Relaxed surfaces of Mn3Li4Cl10 (C2/m)

Miller indices refer to the conventional cell with roughly a = 25.9 Å, b = 3.7 Å, c = 7.4 Å, beta = 98.2°. A slab's termination, or an adsorbate's site, needn't be the most stable one. Unless it was free, the lattice is the bulk crystal's, which may come from another functional.

A (310) slab (40 Cl, 16 Li and 12 Mn atoms, net moment 20 μB), relaxed in r2SCAN+rVV10+U with the first 32 atoms held:
68
Lattice="7.1963 0 0 -1.892 14.0558 0 0 0 29.0303" pbc="T T F"
Mn 5.304 8.363 11.485
Cl 3.509 13.794 11.801
Cl 0.004 13.854 11.826
Li -0.122 5.228 12.141
Li 3.459 5.343 12.19
Cl 5.341 10.683 12.467
Cl 1.707 10.818 12.524
Mn 1.556 2.146 12.82
Cl -0.134 7.628 13.157
Cl 3.547 7.675 13.177
Mn 1.856 13.157 13.514
Cl 1.705 4.484 13.809
Cl 5.268 4.619 13.866
Li -0.047 9.96 14.144
Li 3.534 10.075 14.192
Cl 3.408 1.448 14.507
Cl -0.096 1.508 14.533
Mn 5.304 6.94 14.848
Cl 0.004 12.431 15.189
Cl 3.509 12.371 15.164
Li -0.122 3.804 15.504
Li 3.459 3.919 15.553
Cl 5.341 9.26 15.83
Cl 1.707 9.395 15.887
Mn 1.556 0.723 16.183
Cl -0.134 6.204 16.52
Cl 3.547 6.252 16.54
Mn 1.856 11.734 16.877
Cl 1.705 3.061 17.172
Cl 5.268 3.196 17.229
Li -0.047 8.537 17.507
Li 3.534 8.652 17.556
Cl 5.083 7.583 7.226
Cl 0.458 4.564 7.598
Cl 2.558 1.549 8.308
Mn 5.274 9.647 8.364
Li -0.335 6.437 8.659
Cl 5.392 11.888 8.944
Li 3.56 6.836 9.027
Cl 1.796 12.259 9.209
Mn 1.581 3.484 9.391
Cl -0.07 8.917 9.781
Cl 3.448 9.063 9.906
Mn 3.645 0.442 10.15
Cl 1.832 5.856 10.384
Cl 5.306 6.002 10.5
Li 0.042 11.42 10.617
Li 3.576 11.622 10.701
Cl -0.075 2.914 11.103
Cl 3.442 2.868 11.222
Cl 3.567 0.04 17.783
Cl 0.057 0.06 18.069
Mn 5.283 5.448 18.279
Cl 3.541 10.946 18.577
Cl 0.038 11.024 18.561
Li 0.171 2.449 18.963
Li 3.263 2.906 19.009
Cl 1.7 8.003 19.079
Cl 5.424 7.863 19.268
Mn 0.051 13.511 19.57
Cl -0.213 4.638 19.911
Cl 3.512 5.029 19.968
Li 0.145 6.811 20.277
Mn 1.895 10.38 20.286
Cl 1.891 1.695 20.498
Li 3.478 7.317 20.611
Cl 1.176 12.408 21.389
Cl 2.765 9.019 22.026
